Relaxed structures from a DFT study of SF6 adsorbed on fluorinated α-Al2O3(0001), with 15.3 bridging F per nm²

They can include metastable forms and reference structures, such as a clean host or a free molecule. Learned potentials proposed many of the starting structures, and made any amorphous part.

The free adsorbate (6 F and 1 S atoms), relaxed in r2SCAN+rVV10:
7
pbc="F F F"
S 0 0 0
F 0.12 0.991 -1.216
F -1.303 -0.616 -0.631
F -0.873 1.056 0.774
F 0.873 -1.056 -0.774
F 1.304 0.616 0.631
F -0.121 -0.991 1.216

A slab (42 Al, 48 F, 42 O and 1 S atoms), relaxed in r2SCAN+rVV10 with the first 28 atoms held:
133
Lattice="12.5758 0 0 -6.2879 10.891 0 0 0 27" pbc="T T F"
F 10.91 0.639 5
F 1.387 1.123 5.001
F 3.873 1.349 5.001
F 6.419 2.195 5.001
F 9.472 2.679 5
F -0.618 2.905 5
F 1.928 3.751 5
F 4.981 4.235 5
F 7.466 4.461 5
F -2.563 5.307 5
F 0.489 5.791 5
F 2.975 6.017 5
F 5.521 6.863 5
F -4.002 7.347 5
F -1.516 7.573 5
F 1.03 8.419 5.001
F 4.082 8.903 5
F 6.568 9.129 5
F -3.462 9.975 5
F -0.409 10.459 5
F 2.077 10.684 5
Al 5.391 1.038 5.824
Al 0.899 2.593 5.824
Al 8.984 4.149 5.824
Al 4.492 5.705 5.824
Al 0.001 7.261 5.824
Al -4.49 8.817 5.824
Al 3.594 10.373 5.824
Al 2.696 0.519 6.153
Al 10.78 2.075 6.152
Al 6.289 3.631 6.153
Al 1.797 5.186 6.152
Al -2.694 6.742 6.152
Al 5.391 8.298 6.152
Al 0.899 9.854 6.153
O 4.28 0.076 7.066
O 6.778 0.556 7.066
O 9.605 0.924 7.066
O -0.212 1.632 7.066
O 2.287 2.112 7.066
O 5.113 2.48 7.066
O 7.873 3.188 7.066
O 10.371 3.668 7.066
O 0.622 4.036 7.066
O 3.381 4.744 7.066
O 5.88 5.224 7.066
O 8.707 5.592 7.066
O -1.11 6.3 7.066
O 1.389 6.78 7.066
O 4.215 7.148 7.066
O 6.975 7.856 7.066
O -3.103 8.336 7.066
O -0.276 8.703 7.066
O 2.483 9.412 7.066
O 4.982 9.892 7.066
O -4.767 10.259 7.066
Al 0.001 0 7.881
Al 8.085 1.556 7.881
Al 3.594 3.112 7.881
Al -0.897 4.668 7.881
Al 7.187 6.224 7.881
Al 2.696 7.78 7.881
Al -1.796 9.335 7.881
Al 5.39 1.037 8.426
Al 0.899 2.593 8.426
Al 8.984 4.149 8.426
Al 4.492 5.705 8.425
Al 0.001 7.261 8.426
Al -4.49 8.817 8.426
Al 3.594 10.373 8.426
O 8.362 0.113 9.242
O 11.188 0.482 9.242
O 1.113 0.961 9.242
O 3.87 1.668 9.242
O 6.697 2.038 9.242
O 9.197 2.517 9.242
O -0.621 3.224 9.242
O 2.206 3.594 9.241
O 4.706 4.073 9.241
O 7.464 4.78 9.241
O -2.286 5.15 9.242
O 0.214 5.629 9.241
O 2.972 6.336 9.241
O 5.799 6.706 9.241
O 8.299 7.185 9.242
O -1.519 7.892 9.242
O 1.307 8.262 9.242
O 3.807 8.741 9.241
O 6.565 9.448 9.242
O -3.184 9.818 9.242
O -0.684 10.296 9.242
Al 2.696 0.519 10.164
Al 10.78 2.075 10.163
Al 6.289 3.63 10.162
Al 1.797 5.186 10.162
Al -2.694 6.742 10.163
Al 5.391 8.298 10.162
Al 0.899 9.854 10.163
Al 0.001 0 10.477
Al 8.085 1.556 10.477
Al 3.594 3.112 10.476
Al -0.897 4.668 10.476
Al 7.187 6.224 10.476
Al 2.695 7.779 10.476
Al -1.796 9.335 10.477
F 7.057 0.401 11.311
F 9.6 1.243 11.311
F -0.485 1.468 11.311
F 2.566 1.957 11.311
F 5.109 2.798 11.31
F 7.599 3.025 11.311
F -1.926 3.513 11.311
F 0.617 4.354 11.311
F 3.108 4.581 11.307
F 6.157 5.068 11.308
F 8.701 5.91 11.311
F -1.383 6.136 11.311
F 1.666 6.625 11.309
F 4.211 7.466 11.307
F 6.701 7.693 11.31
F -2.824 8.18 11.311
F -0.281 9.022 11.311
F 2.21 9.247 11.311
F 5.26 9.736 11.311
F -4.773 10.578 11.311
F -2.282 10.804 11.311
F 4.681 4.434 13.778
F 3.279 6.165 13.766
F 5.479 6.513 13.775
S 4.476 5.707 14.681
F 3.473 4.902 15.587
F 5.671 5.249 15.596
F 4.271 6.979 15.584

A slab (42 Al, 48 F, 42 O and 1 S atoms), relaxed in r2SCAN+rVV10 with the first 28 atoms held:
133
Lattice="12.5758 0 0 -6.2879 10.891 0 0 0 27" pbc="T T F"
F 10.91 0.639 5
F 1.387 1.123 5.001
F 3.873 1.349 5.001
F 6.419 2.195 5.001
F 9.472 2.679 5
F -0.618 2.905 5
F 1.928 3.751 5
F 4.981 4.235 5
F 7.466 4.461 5
F -2.563 5.307 5
F 0.489 5.791 5
F 2.975 6.017 5
F 5.521 6.863 5
F -4.002 7.347 5
F -1.516 7.573 5
F 1.03 8.419 5.001
F 4.082 8.903 5
F 6.568 9.129 5
F -3.462 9.975 5
F -0.409 10.459 5
F 2.077 10.684 5
Al 5.391 1.038 5.824
Al 0.899 2.593 5.824
Al 8.984 4.149 5.824
Al 4.492 5.705 5.824
Al 0.001 7.261 5.824
Al -4.49 8.817 5.824
Al 3.594 10.373 5.824
Al 2.696 0.519 6.153
Al 10.78 2.075 6.152
Al 6.289 3.631 6.153
Al 1.797 5.186 6.152
Al -2.694 6.742 6.152
Al 5.39 8.298 6.152
Al 0.899 9.854 6.153
O 4.28 0.076 7.066
O 6.778 0.556 7.066
O 9.605 0.924 7.066
O -0.211 1.632 7.066
O 2.287 2.112 7.066
O 5.113 2.48 7.066
O 7.873 3.188 7.065
O 10.372 3.668 7.066
O 0.622 4.036 7.066
O 3.381 4.744 7.066
O 5.88 5.224 7.066
O 8.706 5.592 7.066
O -1.11 6.3 7.066
O 1.389 6.779 7.066
O 4.215 7.147 7.066
O 6.975 7.856 7.066
O -3.103 8.335 7.066
O -0.276 8.703 7.066
O 2.483 9.411 7.066
O 4.982 9.891 7.066
O -4.767 10.259 7.066
Al 0.001 0 7.881
Al 8.085 1.556 7.88
Al 3.594 3.112 7.882
Al -0.897 4.668 7.881
Al 7.187 6.224 7.881
Al 2.696 7.779 7.881
Al -1.796 9.335 7.881
Al 5.39 1.037 8.426
Al 0.9 2.593 8.426
Al 8.983 4.149 8.425
Al 4.492 5.705 8.426
Al 0.001 7.26 8.426
Al -4.49 8.817 8.426
Al 3.594 10.372 8.425
O 8.361 0.112 9.24
O 11.19 0.482 9.24
O 1.113 0.961 9.242
O 3.87 1.669 9.242
O 6.697 2.039 9.242
O 9.196 2.518 9.24
O -0.621 3.224 9.242
O 2.206 3.594 9.242
O 4.706 4.073 9.243
O 7.463 4.78 9.242
O -2.286 5.15 9.242
O 0.214 5.628 9.242
O 2.972 6.336 9.242
O 5.799 6.706 9.242
O 8.299 7.184 9.242
O -1.519 7.892 9.242
O 1.307 8.262 9.242
O 3.807 8.741 9.242
O 6.566 9.448 9.242
O -3.184 9.818 9.242
O -0.685 10.296 9.242
Al 2.696 0.519 10.164
Al 10.781 2.074 10.159
Al 6.289 3.631 10.164
Al 1.797 5.186 10.164
Al -2.694 6.742 10.163
Al 5.391 8.298 10.163
Al 0.899 9.854 10.162
Al 0.001 0 10.476
Al 8.084 1.556 10.475
Al 3.594 3.112 10.477
Al -0.898 4.667 10.477
Al 7.187 6.223 10.476
Al 2.696 7.78 10.477
Al -1.796 9.335 10.476
F 7.054 0.401 11.308
F 9.602 1.237 11.297
F -0.486 1.467 11.312
F 2.565 1.957 11.312
F 5.109 2.798 11.312
F 7.601 3.023 11.312
F -1.927 3.51 11.311
F 0.617 4.354 11.311
F 3.108 4.58 11.311
F 6.159 5.068 11.312
F 8.702 5.91 11.311
F -1.384 6.135 11.312
F 1.667 6.625 11.311
F 4.21 7.467 11.312
F 6.701 7.692 11.311
F -2.824 8.18 11.311
F -0.281 9.021 11.311
F 2.21 9.249 11.312
F 5.26 9.736 11.31
F -4.773 10.578 11.312
F -2.282 10.803 11.311
F 3.769 10.561 13.644
F 8.356 1.095 13.858
F 10.455 1.836 13.973
S 9.624 0.73 14.723
F 2.502 10.516 15.472
F 10.887 0.367 15.588
F 9.188 1.789 15.801

A slab (42 Al, 48 F, 42 O and 1 S atoms), relaxed in r2SCAN+rVV10 with the first 28 atoms held:
133
Lattice="12.5758 0 0 -6.2879 10.891 0 0 0 27" pbc="T T F"
F 10.91 0.639 5
F 1.387 1.123 5.001
F 3.873 1.349 5.001
F 6.419 2.195 5.001
F 9.472 2.679 5
F -0.618 2.905 5
F 1.928 3.751 5
F 4.981 4.235 5
F 7.466 4.461 5
F -2.563 5.307 5
F 0.489 5.791 5
F 2.975 6.017 5
F 5.521 6.863 5
F -4.002 7.347 5
F -1.516 7.573 5
F 1.03 8.419 5.001
F 4.082 8.903 5
F 6.568 9.129 5
F -3.462 9.975 5
F -0.409 10.459 5
F 2.077 10.684 5
Al 5.391 1.038 5.824
Al 0.899 2.593 5.824
Al 8.984 4.149 5.824
Al 4.492 5.705 5.824
Al 0.001 7.261 5.824
Al -4.49 8.817 5.824
Al 3.594 10.373 5.824
Al 2.696 0.519 6.153
Al 10.78 2.075 6.152
Al 6.289 3.631 6.153
Al 1.797 5.186 6.152
Al -2.694 6.742 6.152
Al 5.391 8.298 6.152
Al 0.899 9.854 6.153
O 4.28 0.076 7.066
O 6.779 0.556 7.066
O 9.605 0.924 7.066
O -0.212 1.632 7.066
O 2.287 2.112 7.066
O 5.113 2.48 7.066
O 7.873 3.188 7.066
O 10.371 3.668 7.065
O 0.622 4.035 7.065
O 3.382 4.744 7.066
O 5.88 5.224 7.066
O 8.706 5.592 7.065
O -1.11 6.3 7.065
O 1.389 6.78 7.066
O 4.215 7.147 7.066
O 6.975 7.856 7.066
O -3.103 8.336 7.066
O -0.276 8.704 7.066
O 2.484 9.412 7.066
O 4.982 9.891 7.066
O -4.768 10.259 7.066
Al 0.001 0 7.881
Al 8.085 1.556 7.881
Al 3.594 3.112 7.881
Al -0.898 4.668 7.88
Al 7.187 6.224 7.881
Al 2.696 7.78 7.881
Al -1.795 9.335 7.881
Al 5.391 1.038 8.426
Al 0.899 2.593 8.426
Al 8.983 4.149 8.425
Al 4.492 5.705 8.426
Al 0.001 7.261 8.425
Al -4.491 8.817 8.426
Al 3.594 10.372 8.426
O 8.362 0.113 9.242
O 11.188 0.483 9.242
O 1.113 0.961 9.242
O 3.87 1.669 9.242
O 6.697 2.039 9.242
O 9.197 2.517 9.242
O -0.621 3.224 9.241
O 2.207 3.594 9.241
O 4.706 4.073 9.242
O 7.464 4.781 9.242
O -2.285 5.149 9.239
O 0.215 5.628 9.239
O 2.972 6.336 9.242
O 5.799 6.706 9.242
O 8.299 7.185 9.241
O -1.52 7.893 9.24
O 1.308 8.262 9.242
O 3.807 8.74 9.242
O 6.565 9.448 9.242
O -3.184 9.818 9.242
O -0.684 10.297 9.241
Al 2.696 0.519 10.164
Al 10.78 2.075 10.164
Al 6.289 3.631 10.163
Al 1.798 5.186 10.162
Al -2.694 6.743 10.159
Al 5.39 8.298 10.164
Al 0.9 9.855 10.162
Al 0.001 0 10.477
Al 8.085 1.557 10.477
Al 3.594 3.112 10.477
Al -0.896 4.666 10.474
Al 7.188 6.224 10.477
Al 2.695 7.779 10.477
Al -1.796 9.335 10.476
F 7.057 0.402 11.311
F 9.6 1.244 11.312
F -0.485 1.469 11.311
F 2.565 1.957 11.311
F 5.109 2.799 11.311
F 7.6 3.025 11.311
F -1.925 3.515 11.312
F 0.619 4.351 11.307
F 3.108 4.581 11.311
F 6.159 5.069 11.311
F 8.704 5.91 11.31
F -1.378 6.141 11.297
F 1.665 6.624 11.312
F 4.21 7.466 11.311
F 6.702 7.692 11.311
F -2.822 8.179 11.312
F -0.28 9.023 11.308
F 2.209 9.248 11.311
F 5.26 9.736 11.311
F -4.773 10.578 11.311
F -2.281 10.803 11.312
F -0.627 7.572 13.684
F -0.389 5.364 13.852
F -2.418 6.279 13.963
S -1.061 6.484 14.734
F 0.296 6.687 15.504
F -1.731 7.602 15.616
F -1.493 5.395 15.784

A slab (42 Al, 48 F, 42 O and 1 S atoms), relaxed in r2SCAN+rVV10 with the first 28 atoms held:
133
Lattice="12.5758 0 0 -6.2879 10.891 0 0 0 27" pbc="T T F"
F 10.91 0.639 5
F 1.387 1.123 5.001
F 3.873 1.349 5.001
F 6.419 2.195 5.001
F 9.472 2.679 5
F -0.618 2.905 5
F 1.928 3.751 5
F 4.981 4.235 5
F 7.466 4.461 5
F -2.563 5.307 5
F 0.489 5.791 5
F 2.975 6.017 5
F 5.521 6.863 5
F -4.002 7.347 5
F -1.516 7.573 5
F 1.03 8.419 5.001
F 4.082 8.903 5
F 6.568 9.129 5
F -3.462 9.975 5
F -0.409 10.459 5
F 2.077 10.684 5
Al 5.391 1.038 5.824
Al 0.899 2.593 5.824
Al 8.984 4.149 5.824
Al 4.492 5.705 5.824
Al 0.001 7.261 5.824
Al -4.49 8.817 5.824
Al 3.594 10.373 5.824
Al 2.696 0.519 6.153
Al 10.78 2.075 6.152
Al 6.289 3.631 6.153
Al 1.797 5.186 6.152
Al -2.694 6.742 6.152
Al 5.391 8.298 6.152
Al 0.899 9.854 6.153
O 4.28 0.076 7.066
O 6.778 0.556 7.066
O 9.605 0.924 7.066
O -0.212 1.632 7.066
O 2.287 2.112 7.066
O 5.113 2.48 7.066
O 7.873 3.188 7.065
O 10.372 3.668 7.065
O 0.622 4.036 7.066
O 3.381 4.744 7.066
O 5.88 5.224 7.066
O 8.707 5.592 7.065
O -1.109 6.3 7.066
O 1.389 6.78 7.066
O 4.215 7.148 7.066
O 6.975 7.856 7.065
O -3.103 8.336 7.065
O -0.276 8.703 7.066
O 2.483 9.411 7.066
O 4.982 9.891 7.066
O -4.768 10.259 7.066
Al 0.001 0 7.881
Al 8.085 1.556 7.88
Al 3.594 3.112 7.881
Al -0.898 4.668 7.881
Al 7.187 6.224 7.88
Al 2.696 7.779 7.881
Al -1.796 9.335 7.881
Al 5.39 1.037 8.426
Al 0.899 2.593 8.426
Al 8.984 4.149 8.425
Al 4.492 5.705 8.426
Al 0.001 7.261 8.426
Al -4.491 8.817 8.426
Al 3.594 10.372 8.426
O 8.362 0.112 9.242
O 11.188 0.482 9.243
O 1.113 0.961 9.242
O 3.87 1.668 9.242
O 6.697 2.038 9.24
O 9.198 2.517 9.241
O -0.621 3.224 9.242
O 2.206 3.594 9.242
O 4.705 4.073 9.241
O 7.463 4.78 9.24
O -2.284 5.15 9.24
O 0.215 5.629 9.242
O 2.972 6.336 9.242
O 5.799 6.707 9.242
O 8.299 7.185 9.24
O -1.519 7.892 9.241
O 1.308 8.262 9.242
O 3.808 8.74 9.242
O 6.565 9.448 9.242
O -3.184 9.818 9.242
O -0.684 10.296 9.242
Al 2.696 0.519 10.164
Al 10.78 2.075 10.164
Al 6.289 3.63 10.16
Al 1.798 5.186 10.163
Al -2.693 6.743 10.161
Al 5.391 8.298 10.164
Al 0.899 9.854 10.164
Al 0.001 0 10.477
Al 8.086 1.555 10.475
Al 3.594 3.112 10.477
Al -0.897 4.668 10.476
Al 7.187 6.224 10.476
Al 2.696 7.779 10.477
Al -1.796 9.335 10.476
F 7.057 0.401 11.311
F 9.599 1.244 11.312
F -0.485 1.469 11.312
F 2.566 1.957 11.312
F 5.109 2.799 11.311
F 7.6 3.025 11.306
F -1.927 3.514 11.311
F 0.617 4.354 11.311
F 3.109 4.58 11.311
F 6.157 5.068 11.307
F 8.705 5.908 11.303
F -1.383 6.136 11.31
F 1.667 6.624 11.311
F 4.211 7.466 11.312
F 6.702 7.691 11.312
F -2.825 8.18 11.31
F -0.281 9.021 11.311
F 2.21 9.248 11.311
F 5.261 9.736 11.312
F -4.772 10.578 11.311
F -2.282 10.803 11.311
F 8.81 4.228 13.656
F 7.358 5.908 13.854
F 6.648 3.8 13.971
S 7.736 4.649 14.726
F 8.823 5.502 15.48
F 8.112 3.395 15.598
F 6.663 5.072 15.796
